Relaxed crystal structures

V6SnSb (Pm-3), relaxed in r2SCAN:
{"group": "Pm-3", "cell": {"a": 4.92}, "sites": [["V", "6f", 0.2534, 0, 0.5], ["Sn", "1a", 0, 0, 0], ["Sb", "1b", 0.5, 0.5, 0.5]]}

V6AsP (Pm-3), relaxed in r2SCAN:
{"group": "Pm-3", "cell": {"a": 4.653}, "sites": [["V", "6f", 0.2445, 0, 0.5], ["P", "1a", 0, 0, 0], ["As", "1b", 0.5, 0.5, 0.5]]}

V6PS (Pm-3), relaxed in r2SCAN:
{"group": "Pm-3", "cell": {"a": 4.584}, "sites": [["V", "6f", 0.2496, 0, 0.5], ["P", "1a", 0, 0, 0], ["S", "1b", 0.5, 0.5, 0.5]]}

V6CoP (Pm-3), relaxed in r2SCAN:
{"group": "Pm-3", "cell": {"a": 4.624}, "sites": [["V", "6f", 0.2502, 0, 0.5], ["P", "1a", 0, 0, 0], ["Co", "1b", 0.5, 0.5, 0.5]]}

V6AsP (F4132), relaxed in r2SCAN:
{"group": "F4_132", "cell": {"a": 9.305}, "sites": [["V", "48g", 0.125, 0.0032, 0.2468], ["P", "8a", 0, 0, 0], ["As", "8b", 0.5, 0.5, 0.5]]}

V6SbP (F4132), relaxed in r2SCAN:
{"group": "F4_132", "cell": {"a": 9.516}, "sites": [["V", "48g", 0.125, 0.0092, 0.2408], ["P", "8a", 0, 0, 0], ["Sb", "8b", 0.5, 0.5, 0.5]]}

V6BiP (F4132), relaxed in r2SCAN:
{"group": "F4_132", "cell": {"a": 9.617}, "sites": [["V", "48g", 0.125, 0.0129, 0.2371], ["P", "8a", 0, 0, 0], ["Bi", "8b", 0.5, 0.5, 0.5]]}

V6SbP (P4222), relaxed in r2SCAN:
{"group": "P4_222", "cell": {"a": 9.69, "c": 4.891}, "sites": [["V", "4j", 0.3298, 0, 0], ["V", "4m", 0.126, 0.5, 0], ["V", "4n", 0.2, 0.2, 0.25], ["V", "4n", 0.4234, 0.4234, 0.25], ["V", "4o", 0.084, 0.084, 0.75], ["V", "4o", 0.2618, 0.2618, 0.75], ["Sb", "4k", 0.2072, 0.5, 0.5], ["P", "4l", 0.2843, 0, 0.5]]}

V3P (P42/n), no spin, relaxed in r2SCAN:
{"group": "P4_2/n", "origin": 2, "cell": {"a": 9.289, "c": 4.722}, "sites": [["V", "8g", 0.0342, 0.5555, 0.2397], ["V", "8g", 0.1023, 0.2388, 0.0142], ["V", "8g", 0.1581, 0.6673, 0.73], ["P", "8g", 0.042, 0.2282, 0.5169]]}

V6SbP (Pmna), relaxed in r2SCAN:
{"group": "Pmna", "cell": {"a": 4.759, "b": 6.797, "c": 6.666}, "sites": [["V", "4g", 0.25, 0.23, 0.25], ["V", "4h", 0, 0.358, 0.8836], ["V", "4h", 0, 0.1159, 0.6292], ["P", "2a", 0, 0, 0], ["Sb", "2c", 0.5, 0.5, 0]]}
